Relaxed structures: amorphous Zn50Hf28Ga22 oxide

A learned potential made each cell by melting and quenching, and DFT then relaxed it at 0 K.

A cell of the glass, with its volume free (Ga10Hf12O60Zn21), relaxed in r2SCAN+rVV10:
103
Lattice="10.6669 0 0 0 10.6669 0 0 0 10.6669" pbc="T T T"
O 7.142 4.936 0.071
Hf 10.178 2.705 0.2
Hf 3.32 3.098 0.386
Hf 1.03 5.854 0.409
Ga 9.132 7.837 0.685
O 3.245 0.947 0.86
O 8.156 2.125 0.853
O 5.272 3.082 0.909
O 5.822 9.932 0.917
Zn 6.407 6.581 0.958
Zn 3.759 7.25 1.036
O 1.094 9.505 1.037
O 8.892 9.683 1.258
Zn 8.578 4.909 1.549
O 10.498 4.398 1.552
O 0.067 7.231 1.632
Zn 1.601 0.568 1.748
O 0.032 1.72 2.014
O 8.182 6.754 1.962
O 2.269 6.33 2.104
Zn 4.327 10.38 2.072
O 2.496 3.512 2.213
O 5.091 6.18 2.316
Zn 7.192 9.946 2.308
Zn 5.659 4.209 2.514
O 3.568 8.572 2.559
Hf 1.389 8.265 2.753
Zn 9.964 10.451 2.861
Zn 8.195 2.258 3.045
O 7.502 4.038 2.961
Hf 0.649 3.348 3.296
Ga 3.006 5.134 3.329
O 1.3 10.254 3.411
O 6.79 8.507 3.546
O 4.465 0.864 3.557
Ga 8.383 7.502 3.631
O 8.263 0.465 3.739
O 9.856 8.645 3.748
O 4.418 4.058 4.007
Hf 4.995 7.588 3.954
Zn 3.562 2.349 4.288
O 9.597 3.21 4.309
O 1.398 4.886 4.421
O 1.596 2.075 4.611
O 1.397 7.807 4.721
O 3.579 6.289 4.796
Zn 8.14 4.603 4.871
O 8.712 6.437 5.042
Zn 1.928 0.03 5.149
Zn 5.066 0.111 5.164
O 6.008 6.376 5.229
O 4.58 8.91 5.337
Ga 10.345 8.354 5.602
Ga 8.21 0.131 5.674
Zn 0.002 2.578 5.899
Hf 1.88 6.301 5.975
O 6.767 3.939 6.057
Hf 4.941 4.819 6.055
O 6.552 0.637 6.172
O 8.584 9.025 6.237
O 0.502 9.926 6.249
O 4.4 2.711 6.267
Zn 7.193 7.392 6.349
O 3.381 0.101 6.53
O 9.341 1.264 6.705
O 0.122 6.934 6.837
Zn 6.284 2.309 7.04
O 2.911 4.87 7.083
O 10.158 4 7.175
Ga 4.211 8.981 7.178
Ga 3.248 1.788 7.314
O 1.38 1.941 7.422
O 2.984 7.54 7.376
O 5.935 8.298 7.715
Hf 0.147 0.257 7.932
O 8.179 6.635 7.932
O 5.184 5.396 8.041
Zn 8.824 2.778 8.132
Zn 1.333 3.653 8.329
Hf 9.93 5.735 8.282
Zn 8.492 8.651 8.282
O 7.021 2.623 8.794
Hf 3.422 6.141 8.829
O 1.277 5.485 8.938
O 10.229 9.224 8.936
Zn 6.725 5.961 9.05
O 4.303 9.812 8.967
O 3.744 2.109 9.107
O 7.505 10.168 9.063
O 1.722 10.474 9.153
O 9.819 1.339 9.418
O 9.516 4.146 9.664
Hf 6.018 9.024 9.713
Ga 3.318 0.41 9.758
Ga 1.078 8.896 9.977
O 10.097 6.769 10.069
O 4.901 7.163 10.115
O 2.216 7.459 10.232
O 1.394 2.951 10.273
O 7.491 7.723 10.336
Zn 8.45 0.299 10.481
Ga 6.811 3.104 10.538
O 3.15 5.015 10.565

A cell of the glass, with its volume free (Ga8Hf12O57Zn21), relaxed in r2SCAN+rVV10:
98
Lattice="10.6108 0 0 0 10.6108 0 0 0 10.6108" pbc="T T T"
Zn 6.515 0.513 0.021
Zn 4.475 3.193 0.045
O 10.31 10.48 0.067
Zn 1.662 0.732 0.224
Zn 8.777 7.764 0.166
Hf 7.646 3.429 0.307
Zn 10.554 4.298 0.342
Zn 0.731 8.741 0.267
Hf 5.72 6.556 0.471
O 5.95 2.345 0.989
O 2.405 9.677 0.965
O 3.388 1.843 1.087
O 10.253 7.823 1.538
O 5.708 10.262 1.526
O 6.804 4.859 1.571
O 7.475 7.29 1.551
Hf 9.442 0.984 1.654
O 9.127 3.044 1.664
O 0.792 1.447 1.921
Ga 4.709 1.047 2.127
Hf 2.161 3.263 2.05
O 0.645 4.611 2.153
Zn 3.514 8.697 2.195
O 5.061 7.493 2.312
O 3.676 4.452 2.436
Zn 0.736 6.488 2.392
O 8.47 9.937 2.382
Hf 6.732 8.9 2.617
Zn 5.474 3.691 2.679
O 2.374 7.328 3.002
Zn 1.919 0.413 3.221
Ga 7.382 5.887 3.161
Zn 9.858 8.733 3.327
O 3.798 10.406 3.38
Zn 9.874 3.501 3.47
Zn 4.029 6.1 3.463
O 5.521 1.889 3.62
O 9.22 1.567 3.831
O 2.409 2.257 3.775
O 8.784 5.055 4.011
O 5.906 5.045 4.059
O 7.234 7.544 4.094
O 0.998 9.632 4.093
O 0.04 7.039 4.237
Zn 7.408 1.406 4.488
O 6.412 10.124 4.625
Ga 4.783 0.516 4.837
Hf 1.773 7.929 4.93
O 0.58 3.963 5.019
Zn 10.254 0.392 5.091
O 3.655 7.051 5.139
O 9.182 9.457 5.113
Ga 5.729 4.028 5.63
Hf 10.001 5.568 5.559
Hf 2.322 2.879 5.684
O 3.895 4.018 5.725
Hf 7.583 8.576 5.831
O 6.694 2.496 5.962
O 0.953 1.218 6.204
O 3.755 1.203 6.172
Ga 4.791 6.719 6.519
O 8.595 6.881 6.532
O 0.864 6.796 6.613
O 2.262 8.964 6.706
O 5.815 8.2 6.843
O 6.064 5.346 6.943
O 9.204 4.43 7.059
Zn 10.313 2.839 7.231
Ga 1.519 10.516 7.437
O 1.479 3.551 7.494
Zn 9.981 7.993 7.616
O 7.953 9.362 7.658
Zn 7.241 2.312 7.807
O 9.06 1.617 7.881
O 3.687 6.349 7.938
Ga 2.177 7.352 7.868
Zn 4.532 1.053 8.012
O 10.548 9.76 8.047
Hf 8.123 5.591 8.356
Zn 4.872 4.772 8.503
O 4.323 9.844 8.527
O 6.445 0.654 8.697
O 4.1 2.879 8.742
Hf 6.129 8.921 8.757
O 2.03 0.955 8.919
Ga 2.248 2.825 8.941
O 6.881 3.842 9.02
Hf 8.952 10.594 9.014
O 9.403 6.984 9.13
O 6.71 6.795 9.29
O 1.792 7.902 9.532
Zn 3.316 9.072 9.929
O 9.017 4.626 10.006
O 7.663 9.378 10.181
O 4.588 5.083 10.434
O 4.999 8.246 10.39
O 8.294 1.436 10.593
O 1.598 3.392 10.561

A cell of the glass, with its volume free (Ga10Hf11O58Zn21), relaxed in r2SCAN+rVV10:
100
Lattice="10.7064 0 0 0 10.7064 0 0 0 10.7064" pbc="T T T"
O 9.194 0.158 0.047
O 4.687 4.556 0.012
O 5.228 8.27 0.041
Hf 9.395 7.104 0.072
Hf 4.686 10.416 0.154
O 2.806 9.243 0.37
Zn 10.461 1.452 0.637
Ga 8.773 3.678 0.808
Hf 3.749 2.878 0.885
Ga 6.503 7.137 0.919
O 7.987 8.227 1.073
O 8.623 5.436 1.211
Zn 7.994 10.155 1.328
Zn 3.824 5.603 1.443
Hf 1.695 7.802 1.39
O 6.198 0.19 1.536
Zn 6.69 2.097 1.543
Zn 1.882 0.144 1.598
O 3.643 0.917 1.556
O 10.676 6.856 1.689
O 2.646 4.012 2.071
O 8.562 2.434 2.203
O 5.21 3.109 2.284
O 0.45 1.18 2.446
O 5.716 6.422 2.446
O 2.733 6.67 2.823
Zn 9.457 5.958 2.911
O 1.585 9.311 2.855
Zn 5.137 0.461 3.144
O 8.674 10.351 3.137
Zn 4.333 7.61 3.339
O 4.283 9.472 3.298
Zn 2.004 4.87 3.597
O 8.223 7.231 3.814
Zn 7.67 2.699 3.932
Hf 10.171 0.685 4.073
O 8.175 4.56 4.108
Zn 4.649 3.005 4.21
O 0.263 5.538 4.233
O 6.109 1.613 4.314
Ga 8.353 8.963 4.296
Hf 6.718 5.965 4.379
O 3.215 1.382 4.453
Hf 2.722 10.025 4.453
Zn 0.795 7.098 5.02
O 0.088 2.651 5.131
O 4.949 7 5.104
O 2.907 4.082 5.231
Zn 9.804 4.404 5.225
O 9.879 9.529 5.178
O 8.627 1.425 5.318
O 5.658 4.404 5.269
O 1.088 0.359 5.454
O 1.848 8.505 5.546
O 6.975 9.31 5.488
Zn 6.868 0.538 5.731
Hf 2.024 2.31 5.809
O 4.14 9.787 5.963
Ga 5.46 8.45 6.131
Zn 4.141 5.324 6.272
O 7.331 6.377 6.314
Ga 0.441 9.32 6.513
O 10.495 7.408 6.825
O 8.918 3.997 6.925
Zn 6.986 4.51 6.855
Hf 9.599 2.198 6.972
O 5.871 0.967 7.289
O 3.047 1.554 7.349
Zn 8.597 7.309 7.298
Ga 4.252 0.162 7.449
O 0.656 2.579 7.799
O 5.468 8.299 7.925
O 1.598 5.072 8.027
O 4.112 6.087 8.037
O 0.198 10.197 8.123
O 8.48 1.105 8.223
O 6.208 3.575 8.239
Ga 0.789 6.69 8.252
O 1.967 8.115 8.454
O 8.702 8.473 8.873
Zn 2.117 1.71 9.006
Hf 6.551 1.712 9.047
O 3.703 9.98 8.964
Ga 9.249 10.277 9.059
Ga 0.576 4.043 9.247
Hf 3.864 7.772 9.166
Zn 3.266 4.896 9.296
Zn 6.791 8.584 9.272
O 10.254 5.846 9.393
Ga 1.445 9.599 9.597
O 6.471 10.47 9.725
Zn 6.388 4.722 9.787
O 2.268 3.366 10.039
O 7.186 6.459 10
O 4.738 1.665 10.053
O 1.338 0.611 10.351
O 10.202 3.183 10.475
O 7.297 2.989 10.569
O 0.288 8.451 10.57
O 2.837 6.626 10.673

A cell of the glass, with its volume free (Ga10Hf12O60Zn21), relaxed in r2SCAN+rVV10:
103
Lattice="10.856 0 0 0 10.856 0 0 0 10.856" pbc="T T T"
Ga 10.067 10.47 0.339
O 6.243 4.719 0.445
O 5.795 10.502 0.395
O 2.258 2.341 0.634
O 2.583 9.672 0.745
O 8.636 6.172 0.777
Zn 4.377 4.052 0.87
O 3.017 6.383 0.859
O 0.437 6.746 1.037
O 5.188 2.177 1.141
O 9.22 9.095 1.193
Zn 2.016 0.536 1.301
O 8.533 2.533 1.291
Zn 7.107 9.114 1.269
Hf 3.963 8.102 1.419
O 0.189 4.221 1.62
O 5.899 7.464 1.58
O 0 0.647 1.706
Ga 6.892 5.911 1.721
Ga 4.972 0.46 2.054
Zn 6.76 2.869 2.065
Hf 9.76 7.383 2.151
Hf 1.8 5.816 2.433
O 3.397 4.441 2.483
Hf 10.215 2.628 2.562
Zn 2.578 2.697 2.573
O 4.569 9.576 2.731
O 3.345 0.942 2.943
O 6.546 4.55 3.071
O 2.802 7.443 3.114
O 8.061 6.692 3.208
O 7.258 9.662 3.16
O 6.105 1.344 3.423
Zn 10.432 10.499 3.424
O 0.101 6.465 3.566
O 1.012 2.508 3.783
O 9.253 1.123 3.922
Zn 4.8 4.701 3.935
O 9.683 8.726 3.854
Zn 3.089 9.542 3.9
Ga 7.528 0.381 4.069
O 9.293 3.603 4.052
Ga 7.878 8.291 4.204
O 1.203 9.828 4.207
Zn 7.991 4.965 4.351
Zn 4.444 1.467 4.673
O 1.993 5.155 4.724
Zn 0.53 8.1 4.764
O 3.916 3.335 4.913
Zn 3.223 6.669 5.017
Zn 10.832 5.407 5.303
O 5.101 6.121 5.277
Ga 9.644 2.333 5.588
Hf 1.919 3.203 5.587
O 3.066 8.5 5.605
O 7.506 0.075 5.844
O 2.721 1.176 5.867
O 7.359 7.999 5.877
Zn 1.369 10.696 5.922
O 10.846 3.699 6.204
O 8.151 5.363 6.199
O 0.156 7.075 6.336
O 10.585 0.897 6.401
O 5.293 1.686 6.534
Zn 4.464 3.463 6.841
Hf 6.451 6.317 6.779
O 8.349 2.507 6.953
Zn 4.215 8.587 6.981
Zn 7.799 9.457 7.061
Ga 6.958 1.311 7.168
Zn 3.739 0.867 7.499
O 2.605 3.472 7.462
O 5.575 4.683 7.614
O 1.244 9.75 7.683
Zn 8.668 4.281 7.779
O 5.713 7.903 7.898
O 9.493 9.316 7.892
Hf 0.108 7.96 8.061
Hf 10.59 0.263 8.316
O 3.937 9.979 8.344
O 6.745 10.745 8.374
O 7.378 5.737 8.788
O 1.95 7.515 8.948
O 1.14 1.45 8.964
O 3.979 1.653 9.227
O 9.996 6.7 9.327
O 6.858 2.675 9.401
Ga 5.995 4.454 9.436
Hf 5.754 9.337 9.427
Hf 2.415 2.877 9.499
O 9.44 3.869 9.593
Hf 2.423 9.342 9.589
O 4.065 4.396 9.829
O 1.381 4.68 9.805
Zn 2.886 6.015 9.816
O 9.284 0.78 9.92
Ga 8.234 6.887 9.907
O 0.37 9.735 9.956
Zn 5.561 1.448 10.224
O 4.181 8.301 10.236
O 7.36 8.43 10.162
Ga 8.492 2.442 10.284
Hf 10.601 5.151 10.683

A cell of the glass, with its volume free (Ga8Hf12O57Zn21), relaxed in r2SCAN+rVV10:
98
Lattice="10.5958 0 0 0 10.5958 0 0 0 10.5958" pbc="T T T"
Hf 8.803 1.415 0.174
O 3.439 6.592 0.254
O 0.501 7.552 0.344
Zn 1.121 9.329 0.409
O 5.007 0.986 0.549
O 4.189 3.804 0.458
Zn 9.941 4.434 0.6
O 1.267 4.695 0.615
O 5.792 8.54 0.55
O 7.792 10.421 0.946
O 10.429 0.095 1.074
O 2.109 1.705 1.228
Zn 7.133 6.301 1.247
O 2.945 9.261 1.197
O 7.478 2.588 1.407
Zn 5.634 2.594 1.494
O 9.933 2.629 1.552
Hf 4.282 7.82 1.593
Zn 3.557 0.401 1.712
O 8.568 7.649 1.661
Hf 2.6 3.78 1.786
O 8.64 5.082 1.956
Ga 8.283 9.354 2.335
Hf 0.552 1.174 2.611
O 5.75 6.445 2.597
O 4.401 3.125 2.894
O 3.1 5.423 2.924
Hf 8.484 3.226 3.101
Ga 9.21 6.449 3.147
O 6.705 9.234 3.262
O 1.613 2.928 3.393
O 0.211 7.271 3.436
O 4.086 0.544 3.638
O 4.165 8.253 3.552
O 9.48 9.996 3.631
Hf 4.999 4.904 3.742
O 1.483 10.367 3.822
O 6.914 4.168 3.933
Zn 5.97 0.256 3.952
O 9.936 2.012 4.13
Zn 1.851 6.387 4.12
O 7.43 1.485 4.205
Zn 3.449 2.249 4.345
O 9.72 4.565 4.289
Ga 0.335 8.85 4.425
O 8.031 7.032 4.549
Hf 6.059 7.861 4.606
Hf 3.198 9.557 4.822
O 4.88 6.29 5.205
O 1.937 8.051 5.198
Hf 0.714 3.331 5.348
Hf 9.019 0.554 5.415
Zn 6.519 2.663 5.523
O 1.702 5.084 5.548
O 5.142 9.417 5.528
O 4.946 3.842 5.608
Zn 8.6 5.358 5.649
O 2.42 2.456 5.887
O 10.14 9.358 6.121
O 7.647 9.856 6.194
O 0.011 1.338 6.53
O 2.861 10.281 6.699
O 8.152 1.987 6.782
O 9.691 6.587 6.805
O 6.619 7.299 6.81
O 5.55 1.454 6.92
Hf 5.614 5.312 6.869
Zn 3.601 1.588 7.045
Zn 2.576 5.788 7.034
Hf 8.492 8.16 6.963
O 7.498 4.675 7.053
Zn 5.948 10.152 7.12
O 10.498 3.885 7.231
Zn 0.947 10.309 7.297
Ga 9.68 2.372 7.912
Ga 10.388 5.516 8.093
O 4.171 5.901 8.067
Ga 6.852 2.175 8.195
O 5.691 3.613 8.627
O 1.459 6.059 8.566
Zn 3.397 9.877 8.676
O 5.266 9.477 8.799
O 3.159 1.412 8.91
O 8.277 8.303 8.916
Zn 7.63 4.763 9.093
O 1.541 9.827 9.123
Zn 6.283 7.807 9.168
O 8.401 2.995 9.29
O 7.227 0.785 9.366
O 10.343 1.449 9.367
Zn 4.468 2.454 9.69
O 9.393 5.563 9.667
Zn 1.537 1.181 9.921
Zn 4.622 5.312 9.886
O 6.474 6.04 10.016
Ga 1.69 6.329 10.368
Zn 9.297 7.525 10.352
Ga 6.173 10.272 10.474

A cell of the glass, with its volume free (Ga10Hf12O60Zn21), relaxed in r2SCAN+rVV10:
103
Lattice="10.7208 0 0 0 10.7208 0 0 0 10.7208" pbc="T T T"
Zn 1.402 9.096 0.257
O 10.287 9.61 0.45
O 3.391 5.002 0.522
Hf 7.646 3.882 0.596
O 3.285 7.835 0.812
O 6.321 10.686 0.891
Hf 4.851 6.411 1.019
Zn 9.868 5.821 1.237
O 1.035 6.167 1.339
O 6.37 7.756 1.279
O 1.017 2.908 1.351
O 6.072 4.874 1.522
O 9.145 1.226 1.763
O 6.701 2.433 1.751
O 3.722 0.268 1.853
Zn 2.07 4.415 1.93
Zn 2.485 1.756 2.004
O 8.885 4.309 2.207
O 8.266 9.558 2.238
O 1.264 9.021 2.268
Ga 10.074 9.085 2.321
O 9.431 7.294 2.384
Zn 10.144 2.735 2.553
Ga 7.665 7.816 2.566
Hf 7.311 0.622 2.668
Hf 2.255 7.195 2.662
O 3.617 3.303 2.861
Ga 5.485 3.346 2.869
O 4.164 6.575 2.93
Ga 4.462 0.108 3.506
O 1.388 0.931 3.459
O 5.936 9.752 3.479
O 1.811 5.426 3.694
O 5.598 1.572 3.82
Zn 7.929 4.51 3.871
Ga 1.551 9.836 4.019
O 0.064 3.275 4.341
O 5.986 4.57 4.283
O 7.2 7.327 4.264
Zn 5.384 6.514 4.418
O 10.405 9.586 4.364
O 8.118 2.616 4.516
Zn 3.28 4.314 4.471
O 2.085 8.066 4.463
O 7.917 10.685 4.721
O 3.218 10.469 4.815
Ga 1.312 1.997 4.933
Zn 0.345 5.337 4.921
O 9.173 5.189 5.244
Hf 6.637 9.032 5.265
Zn 6.714 1.543 5.479
O 4.868 8.136 5.58
O 2.578 2.972 5.814
Zn 3.076 7.212 5.915
Hf 9.443 2.925 6.017
O 3.814 5.349 6.038
Hf 9.521 10.332 6.017
O 0.006 1.239 6.054
Zn 5.583 4.609 6.338
Ga 3.888 9.892 6.452
O 5.666 10.525 6.511
O 1.414 6.221 6.566
O 5.771 2.73 6.779
Ga 8.42 5.86 6.771
O 8.062 9.045 6.782
O 0.229 3.853 7.009
O 6.638 6.104 7.013
O 8.32 1.376 7.106
Hf 2.127 4.424 7.248
O 3.076 0.611 7.451
O 8.373 4.018 7.513
O 3.075 8.564 7.461
O -0.001 9.51 7.587
Ga 4.263 1.979 7.661
Zn 0.708 7.661 7.655
O 9.65 6.661 7.877
Zn 6.623 10.349 8.198
O 3.665 3.594 8.291
Zn 1.412 0.057 8.37
Hf 7.216 2.609 8.415
Zn 8.913 8.455 8.537
Zn 10.102 4.843 8.766
O 5.572 1.371 9.006
Zn 6.549 6.224 8.973
O 1.302 4.446 9.22
Hf 3.575 8.258 9.403
O 1.581 7.615 9.458
O 5.286 9.452 9.547
O 8.109 10.228 9.503
O 0.367 1.228 9.555
O 6.365 4.161 9.579
O 4.773 6.662 9.644
O 7.599 7.664 9.674
O 2.778 10.12 9.999
O 8.273 2.303 10.081
Zn 4.403 3.808 10.088
Zn 1.516 2.698 10.159
Zn 1.859 5.915 10.325
O 9.091 4.991 10.39
Hf 9.472 0.628 10.557
O 3.435 2.142 10.623
Hf 4.488 0.419 10.681
Ga 6.877 9.071 10.678
